Relaxed structures: amorphous Si52La35Al13 oxynitride with 37% N

A learned potential made each cell by melting and quenching, and DFT then relaxed it at 0 K.

A cell of the glass, with its volume free (Al5La14N21O37Si20), relaxed in r2SCAN+rVV10:
97
Lattice="10.9712 0 0 0 10.9712 0 0 0 10.9712" pbc="T T T"
N 9.918 2.468 0.062
O 1.355 4.079 0.112
O 7.619 3.969 0.289
Si 3.01 8.547 0.319
Si 9.542 6.746 0.567
La 3.517 5.045 0.712
Al 6.884 5.455 0.954
O 3.66 9.973 0.96
O 6.078 0.215 1.181
Al 0.067 8.714 1.274
O 8.253 6.364 1.519
N 3.21 7.306 1.5
La 5.745 2.394 1.693
O 10.762 6.9 1.71
O 0.615 0.845 1.809
La 9.27 0.69 1.963
La 5.857 9.138 2.014
N 3.486 2.271 2.098
La 10.835 4.332 2.181
O 5.781 4.979 2.227
O 9.81 9.462 2.381
O 1.287 8.769 2.793
N 2.081 4.513 3.047
Si 2.591 7.81 2.963
La 2.386 0.103 3.054
O 7.21 1.708 3.4
Si 3.021 3.131 3.494
O 3.822 8.78 3.518
O 7.302 8.031 3.693
La 9.657 7.549 3.8
N 10.184 2.888 4.023
O 8.232 4.879 4.222
La 6.118 5.687 4.302
O 0.094 5.76 4.273
O 2.47 6.861 4.28
Si 1.672 5.435 4.432
N 2.072 2.061 4.481
N 4.38 3.828 4.476
O 5.639 9.923 4.555
O 0.094 0.34 4.78
Si 0.423 2.04 4.847
Al 7.236 9.312 4.939
Si 7.407 1.332 4.955
Si 9.091 3.738 5.039
N 8.317 10.821 4.993
Si 4.243 9.211 5.074
O 3.06 10.245 5.422
O 8.106 2.603 5.726
Si 9.854 10.547 5.684
O 6.055 1.138 5.863
O 9.943 8.884 5.871
Si 3.711 4.096 5.962
N 2.159 4.804 5.996
N 4.532 7.95 6.164
O 9.72 4.511 6.318
O 7.273 8.291 6.355
O 0.397 2.417 6.459
La 1.931 0.504 7.044
O 10.2 0.139 7.126
Si 5.861 8.38 7.136
Al 1.168 3.792 7.242
Si 5.689 0.691 7.367
N 4.441 3.966 7.433
O 5.678 9.974 7.616
Al 9.593 8.283 7.659
O 9.158 6.58 7.786
N 4.16 1.148 7.922
Si 9.625 5.023 7.867
La 2.696 7.375 8.029
O 5.889 7.271 8.34
O 2.182 2.765 8.363
N 0.284 4.843 8.396
O 0.264 8.458 8.365
O 6.763 1.182 8.489
O 2.4 9.682 8.502
Si 3.857 2.725 8.55
O 8.58 9.366 8.629
N 8.666 3.928 8.797
La 9.097 1.068 8.896
La 6.292 4.361 8.953
O 0.46 0.123 9.428
Si 0.99 9.543 9.385
Si 0.698 5.165 9.994
O 1.972 6.178 9.95
Si 5.627 7.552 9.982
N 4.045 8.206 9.961
La 5.027 10.742 10.05
N 4.504 3.007 10.1
Si 8.317 9.208 10.257
Si 9.107 3.831 10.454
N 5.76 6.011 10.643
N 6.665 8.776 10.578
N 10.067 5.311 10.77
O 8.555 10.743 10.821
La 1.399 1.762 10.913
N 9.557 8.249 10.886
N 1.378 8.979 10.936

A cell of the glass, with its volume free (Al5La14N23O38Si22), relaxed in r2SCAN+rVV10:
102
Lattice="11.1699 0 0 0 11.1699 0 0 0 11.1699" pbc="T T T"
O 1.776 2.18 0.187
N 4.489 1.957 0.441
La 7.925 5.093 0.427
O 6.416 9.097 0.488
Al 8.973 1.664 0.579
O 5.671 4.437 0.664
La 3.658 6.043 0.834
Si 5.889 2.821 0.87
Si 1.802 9.241 0.917
N 3.378 8.595 0.97
O 8.972 8.54 1.098
Si 10.432 7.664 1.168
N 1.94 10.938 1.214
Si 3.036 2.394 1.331
O 9.714 3.111 1.343
O 2.929 3.985 1.469
O 1.29 5.941 1.663
O 8.31 0.551 1.81
N 0.366 8.789 1.751
O 5.703 11.115 2.137
N 9.996 6.402 2.312
Si 6.918 0.84 2.637
N 6.442 2.54 2.555
La 5.1 8.826 2.636
Si 2.416 0.063 2.799
N 2.894 1.668 2.918
Si 10.04 2.966 2.948
N 7.321 5.527 2.852
O 4.636 6.577 2.918
La 10.062 10.362 2.934
Si 0.348 5.735 2.957
O 0.061 4.081 3.223
Si 7.146 3.904 3.448
Si 8.665 6.519 3.413
N 10.361 1.524 3.685
O 8.659 3.398 3.767
O 3.408 10.208 3.753
N 8.082 8.034 3.91
O 1.124 10.851 3.896
Al 5.756 5.847 3.991
O 7.312 0.438 4.202
O 0.92 6.343 4.296
O 9.332 5.71 4.683
La 1.174 2.122 4.822
La 4.662 2.337 4.837
N 6.167 4.177 4.799
O 2.863 3.858 4.888
Al 2.157 10.004 5.076
O 5.853 7.025 5.333
Si 7.331 7.896 5.419
O 6.555 9.366 5.655
Si 7.038 10.927 5.725
O 2.014 8.45 5.78
La 8.738 2.269 5.938
Al 1.213 6.845 5.917
O 2.338 0.143 6.271
Si 9.363 5.996 6.263
N 5.891 0.766 6.404
O 8.506 11.045 6.417
Si 2.821 4.225 6.484
O 10.779 6.707 6.711
N 8.103 7.103 6.717
O 10.79 1.714 6.82
N 2.364 5.798 6.913
O 4.369 3.878 6.977
N 9.11 4.522 7.087
La 4.286 8.319 7.055
N 1.972 2.932 7.17
La 6.223 5.268 7.389
Si 2.491 0.227 7.945
Si 5.486 0.292 8.015
Si 0.702 2.249 7.961
O 11.011 9.216 8.338
O 2.535 9.764 8.28
O 5.374 9.835 8.286
N 3.932 0.852 8.493
N 4.477 6.576 8.476
N 8.659 2.339 8.633
Si 9.506 3.805 8.57
Si 2.806 6.139 8.592
La 9.495 11.12 8.672
N 1.151 0.855 8.888
O 11.091 3.359 8.885
La 9.618 7.326 8.896
O 1.76 7.443 8.893
O 6.24 3.576 9.011
Si 1.293 8.974 8.987
N 6.531 0.741 9.27
La 3.848 3.095 9.334
Si 7.166 2.278 9.453
O 9.388 4.875 9.79
N 2.475 5.035 9.834
O 8.521 9.357 9.818
O 7.672 7.055 10.473
O 1.229 9.615 10.488
La 4.835 10.689 10.822
Al 0.982 0.617 10.886
O 10.7 6.96 10.906
O 10.33 0.769 11.024
La 0.645 4.467 11.098
Si 7.812 8.58 11.064
N 7.397 2.5 11.165

A cell of the glass, with its volume free (Al6La14N22O37Si20), relaxed in r2SCAN+rVV10:
99
Lattice="11.1705 0 0 0 11.1705 0 0 0 11.1705" pbc="T T T"
N 9.61 11.008 0.042
N 8.922 6.914 0.29
O 2.804 2.629 0.504
N 6.691 1.516 0.745
Si 1.322 1.945 0.756
O 0.118 3.079 0.762
La 1.513 7.872 1.146
N 8.513 3.654 1.454
N 0.299 10.04 1.513
Si 9.778 10.473 1.631
La 6.772 5.718 1.709
Si 9.307 7.507 1.845
La 6.087 10.468 1.802
Si 7.211 2.674 1.942
N 8.751 9.216 2.009
O 1.447 1.511 2.34
N 5.83 3.6 2.555
O 5.138 6.792 2.621
N 10.767 6.898 2.565
O 9.566 0.428 2.867
La 10.233 3.217 2.963
O 2.653 7.619 3.037
La 3.551 2.62 3.19
N 8.176 7.204 3.234
O 4.472 0.376 3.279
N 7.574 2.076 3.577
Si 4.178 7.464 3.701
Si 8.385 8.906 3.694
O 4.735 9.052 3.731
O 1.37 4.041 4.02
La 0.608 10.967 3.971
Al 8.296 0.559 4.223
Si 6.441 3.251 4.151
N 7.32 10.129 4.18
Al 9.698 6.85 4.272
Si 4.178 10.43 4.465
O 9.82 5.014 4.569
La 1.603 6.335 4.658
N 9.8 8.841 4.697
O 0.019 1.953 4.908
O 7.218 4.5 4.891
N 2.601 10.315 4.943
O 5.144 2.777 4.974
N 3.833 6.638 5.129
Si 1.08 3.093 5.336
O 2.52 2.469 5.673
Si 8.579 4.948 5.674
O 5.063 10.626 5.843
O 8.808 0.687 5.858
Al 6.64 9.821 5.888
O 8.663 6.56 5.973
O 0.271 7.514 6.168
Si 10.57 8.954 6.219
O 6.702 8.191 6.516
O 0.466 3.927 6.626
Si 2.224 10.136 6.589
N 0.503 10.198 6.598
N 8.848 4.094 7.085
La 4.367 2.551 7.158
La 4.903 6.613 7.196
Si 8.127 0.73 7.341
Al 8.175 7.62 7.326
O 6.996 1.951 7.39
O 2.901 8.899 7.427
O 7.083 10.607 7.426
O 2.804 0.247 7.528
O 5.745 4.405 7.514
O 9.535 8.778 7.535
Si 10.419 4.308 7.725
Al 7.259 3.616 8.006
La 0.697 1.28 8.171
O 10.687 5.766 8.367
O 2.955 6.196 8.532
La 1.054 7.606 8.462
La 4.797 10.444 8.524
N 9.297 0.592 8.56
O 7.839 6.785 8.844
O 2.452 2.84 8.871
O 10.595 3.271 8.98
O 5.149 8.299 8.972
Al 9.397 10.132 9.392
N 4.742 1.96 9.781
N 7.325 3.315 9.815
O 0.045 9.592 9.792
O 8.079 9.129 9.911
Si 3.419 2.987 10.158
Si 2.935 5.979 10.183
Si 7.872 7.579 10.278
O 3.787 4.573 10.429
Si 6.2 2.327 10.493
La 9.241 2.081 10.615
N 1.287 6.142 10.645
Si 4.952 8.134 10.588
N 1.034 0.86 10.653
La 10.486 5.136 10.763
N 3.609 7.29 11.02
O 6.393 7.424 11.057
O 4.975 9.703 11.111
Si 0.161 10.671 11.071

A cell of the glass, with its volume free (Al5La14N23O38Si22), relaxed in r2SCAN+rVV10:
102
Lattice="11.2098 0 0 0 11.2098 0 0 0 11.2098" pbc="T T T"
O 1.07 3.394 0.117
Si 3.683 5.555 0.152
Si 8.833 1.763 0.297
Si 7.205 8.465 0.538
O 7.484 0.807 0.708
O 2.18 5.789 0.735
Si 1.176 8.712 0.719
N 6.103 9.763 0.661
N 0.389 10.231 0.79
O 8.753 8.715 1.157
O 2.678 9.067 1.227
Al 0.832 4.718 1.293
O 10.259 5.126 1.297
O 3.216 2.728 1.356
Si 6.45 5.624 1.384
N 6.443 7.275 1.491
N 4.657 5.159 1.568
La 5.938 2.773 1.714
Si 6.511 10.995 1.725
N 9.109 2.52 1.773
O 0.23 7.839 1.758
La 2.187 0.328 1.914
N 5.14 0.675 2.19
Si 9.16 4.217 2.185
N 7.572 4.823 2.436
Al 3.287 4.137 2.457
La 4.495 8.183 2.467
O 0.179 1.233 2.794
La 9.949 9.961 2.775
O 7.519 10.507 2.941
N 1.554 4.543 3.043
Si 10.046 2.076 3.129
O 4.25 3.385 3.72
N 9.932 3.725 3.709
O 1.605 9.864 3.83
La 1.004 7.307 3.886
O 3.192 6.95 3.999
O 6.936 2.399 4.109
O 9.289 1.044 4.188
N 5.007 9.825 4.347
Al 0.366 4.048 4.37
Al 6.867 9.901 4.485
La 4.866 1.287 4.688
O 10.388 8.756 4.716
La 7.509 4.712 5.042
O 7.45 8.387 5.016
Si 7.998 1.571 5.077
O 2.451 0.686 5.203
La 3.164 4.95 5.28
Si 1.847 10.35 5.349
O 0.376 5.462 5.444
O 0.93 2.845 5.532
N 7.151 0.206 5.63
Si 4.594 9.202 5.828
O 8.394 2.733 6.134
O 2.975 9.404 6.135
N 5.38 5 6.216
O 4.941 7.666 6.209
Si 2.045 1.95 6.255
Si 10.641 8.971 6.342
O 3.424 2.776 6.351
O 9.118 6.054 6.373
N 0.536 10.336 6.429
Si 10.74 6.06 6.786
N 0.295 7.599 6.927
O 5.492 9.903 7.028
Si 4.857 6.316 7.12
Si 6.479 0.038 7.197
La 7.555 7.908 7.165
N 9.346 9.319 7.338
O 5.434 1.266 7.472
O 3.281 6.166 7.531
N 1.631 1.283 7.735
Si 0.261 0.206 7.765
N 9.918 0.751 7.998
O 10.863 5.093 8.077
La 9.517 3.132 8.182
La 4.814 3.392 8.219
O 5.819 6.569 8.38
La 2.141 8.223 8.439
Si 9.005 10.567 8.432
O 7.09 3.946 8.482
N 7.352 10.894 8.58
O 3.404 10.418 8.949
Si 2.315 0.417 9.151
N 0.814 10.782 9.317
O 9.621 9.926 9.911
La 5.421 0.089 10.079
Si 7.091 3.663 10.093
Al 6.101 6.643 10.099
N 7.516 7.809 10.187
N 2.933 1.427 10.33
O 5.848 2.55 10.351
N 8.552 2.933 10.382
O 3.471 4.185 10.363
O 4.321 6.782 10.532
O 0.96 8.005 10.46
Si 10.866 10.776 10.581
La 9.762 7.318 10.827
Si 2.59 2.906 11.036
N 6.693 5.08 10.955
O 10.142 0.925 11.094

A cell of the glass, with its volume free (Al5La14N21O37Si20), relaxed in r2SCAN+rVV10:
97
Lattice="11.1201 0 0 0 11.1201 0 0 0 11.1201" pbc="T T T"
Al 6.71 7.457 0.023
O 9.841 9.605 0.109
O 10.665 1.15 0.256
La 5.402 10.605 0.267
O 9.257 3.334 0.4
Si 8.383 10.301 0.442
O 4.859 8.263 0.495
O 5.972 4.386 0.586
N 10.615 7.058 0.81
Si 11.043 8.684 0.841
O 2.189 1.889 0.917
N 1.152 4.732 1.005
La 3.587 4.345 1.356
O 6.612 6.925 1.693
Si 0.28 5.947 1.805
Si 5.169 7.645 2.014
O 8.194 10.653 2.048
La 0.019 2.745 2.07
La 7.908 4.858 2.066
Si 2.679 1.214 2.372
O 11.097 9.371 2.356
N 3.975 6.547 2.474
N 4.138 0.204 2.551
O 10.304 5.112 2.735
O 1.26 6.753 2.849
N 2.596 9.08 2.86
Al 8.071 0.97 3.05
O 9.091 2.413 3.137
N 3.477 2.594 3.111
N 1.377 0.557 3.184
N 5.418 8.858 3.152
Si 2.724 7.383 3.278
Si 1.172 9.989 3.283
Si 4.055 9.786 3.426
Si 4.799 1.577 3.456
N 6.44 1.696 3.473
O 7.342 5.936 4.123
O 9.752 7.342 4.505
O 0.471 3.229 4.561
O 8.363 0.512 4.819
La 0.704 5.621 4.843
O 0.845 9.581 4.896
N 2.773 7.189 4.952
O 4.563 1.293 5.137
La 5.483 7.231 5.147
Si 8.493 6.508 5.151
N 3.833 9.812 5.175
Al 6.731 1.204 5.27
La 9.383 9.447 5.438
La 9.599 2.685 5.458
La 2.276 2.248 5.693
Al 2.304 8.787 5.691
N 9.234 5.08 5.853
O 2.523 4.497 6.02
Si 4.54 11.009 6.064
O 5.285 5.078 6.215
N 7.737 7.681 6.187
O 7.106 2.536 6.403
O 6.127 11.007 6.379
O 0.076 6.603 6.919
Si 3.781 4.804 7.013
Al 6.051 3.758 7.15
O 0.395 1.774 7.155
O 3.519 0.226 7.268
Si 9.977 5.49 7.271
O 1.928 8.55 7.434
N 4.246 3.211 7.548
O 8.637 10.275 7.575
O 10.836 4.189 7.81
O 3.611 6.074 7.972
Si 0.672 7.678 8.032
O 10.595 8.728 8.287
La 7.48 0.909 8.437
Si 11.029 2.655 8.427
O 9.212 6.106 8.515
La 8.213 8.241 8.506
Si 3.802 0.195 8.906
N 6.314 3.826 9.039
N 9.598 2.074 9.05
Si 4.777 2.874 9.178
N 5.155 1.16 9.324
O 1.114 6.793 9.295
O 4.231 9.788 9.353
N 2.387 0.694 9.642
La 0.234 10.725 9.596
O 0.972 2.946 9.666
La 3.368 7.558 9.666
O 5.749 6.488 9.92
N 3.614 3.292 10.323
Si 6.5 5.007 10.274
La 10.578 5.228 10.319
Si 2.327 2.21 10.361
Si 9.329 1.868 10.749
N 8.056 0.697 10.813
O 7.892 5.837 10.791
N 7.288 9.182 10.817
O 1.179 9.128 11.008

A cell of the glass, with its volume free (Al5La14N21O37Si20), relaxed in r2SCAN+rVV10:
97
Lattice="10.9725 0 0 0 10.9725 0 0 0 10.9725" pbc="T T T"
N 5.01 3.874 0.147
La 3.683 6.079 0.11
O 5.187 7.831 0.073
N 2.213 0.601 0.231
La 0.463 2.45 0.244
N 10.345 5.024 0.424
O 9.635 8.046 0.673
N 7.803 4.217 0.804
N 7.134 9.364 0.803
N 4.225 10.204 0.821
O 7.643 1.064 1.018
Si 5.459 9.071 1.109
Si 8.291 10.552 1.109
Si 6.144 4.319 1.349
Si 9.271 4.691 1.667
O 5.892 5.888 1.728
Al 2.564 10.407 1.682
La 0.38 7.25 1.951
O 1.067 9.602 2.127
O 2.817 5.885 2.346
N 1.525 3.383 2.427
O 8.996 6.017 2.631
O 9.009 10.44 2.589
N 9.669 3.44 2.784
O 5.97 3.52 2.794
N 5.322 8.729 2.797
O 0.152 1.124 2.879
Al 10.75 10.353 3.11
La 7.726 1.822 3.231
La 7.892 8.184 3.153
Si 0.193 2.717 3.319
Si 1.974 4.809 3.265
O 5.649 0.557 3.403
La 3.993 2.306 3.425
O 3.173 10.645 3.448
Si 4.919 10.095 3.72
O 10.275 8.477 3.846
O 0.76 5.77 3.943
La 4.874 6.239 3.902
N 2.963 4.33 4.574
O 6.869 6.995 4.757
La 9.668 5.096 4.854
O 3.17 7.665 4.932
O 0.327 10.376 4.926
N 0.354 3.113 4.973
Al 2.049 10.92 4.979
O 8.404 1.313 5.364
N 2.624 1.596 5.43
Si 10.298 9.019 5.431
N 5.067 9.757 5.362
Si 2.016 3.205 5.529
N 8.688 9.542 5.659
O 5.219 2.685 5.796
Si 3.8 8.822 5.907
O 2.643 9.909 6.294
Si 8.263 0.059 6.374
O 4.869 5.371 6.446
La 1.836 6.432 6.386
N 10.932 7.926 6.56
Si 5.469 3.896 6.819
La 6.979 8.176 6.821
N 8.737 6.399 6.941
O 9.53 3.956 7.044
O 7.045 4.156 7.029
La 4.439 0.74 7.089
N 1.861 3.804 7.109
La 10.72 2.079 7.208
O 4.3 8.008 7.22
O 6.808 10.891 7.211
Si 8.357 4.921 7.606
O 9.223 0.401 7.673
Si 9.897 7.318 7.845
Al 4.675 6.428 7.893
O 4.798 3.4 8.292
Si 2.348 4.406 8.545
N 3.153 5.845 8.613
O 10.917 6.255 8.738
O 6.196 6.704 8.651
N 9 8.325 8.893
O 0.852 1.11 9.01
O 3.094 10.534 9.101
O 8.349 4.955 9.25
La 7.692 0.555 9.429
O 6.963 2.842 9.573
Si 1.556 10.824 9.717
N 4.979 1.21 9.758
Si 5.322 2.857 9.819
O 9.384 2.525 9.93
N 1.419 4.164 9.89
O 0.719 9.48 9.866
Si 8.26 3.638 10.222
Si 0.453 5.575 10.21
Al 10.045 9.045 10.235
Si 3.826 0.237 10.495
La 7.523 7.073 10.544
O 1.401 6.722 10.901
O 9.409 10.602 10.871
